Relaxed structures: Fm-3m Ni(111) on P63/mmc Co(0001)

1 cell of Ni(111) on 1 of Co(0001), with [1-10] along [11-20]; the film is strained by +0.5% and +0.5% in the plane and −0.6% along its normal. The learned potential PET-MAD placed the film on the substrate, for up to three pairs of terminations. DFT then relaxed up to 6 Å on each side of the interface, with the rest of the substrate held and the rest of the film rigid, and the same atoms of each slab alone.

The slab of P63/mmc Co(0001) alone (Co6), relaxed in r2SCAN+rVV10:
6
Lattice="2.4663 0 0 -1.2331 2.1358 0 0 0 23.04" pbc="T T F"
Co 0 1.424 6.517
Co 1.233 0.712 8.518
Co 0 1.424 10.519
Co 1.245 0.705 12.492
Co -0.018 1.434 14.557
Co 1.228 0.715 16.48

The strained slab of Fm-3m Ni(111) alone (Ni6), relaxed in r2SCAN+rVV10:
6
Lattice="2.4663 0 0 -1.2331 2.1358 0 0 0 23.04" pbc="T T F"
Ni 0.002 0.003 6.55
Ni 0 1.428 8.522
Ni 1.239 0.713 10.512
Ni 0.006 0 12.515
Ni 0.006 1.424 14.506
Ni 1.239 0.712 16.497
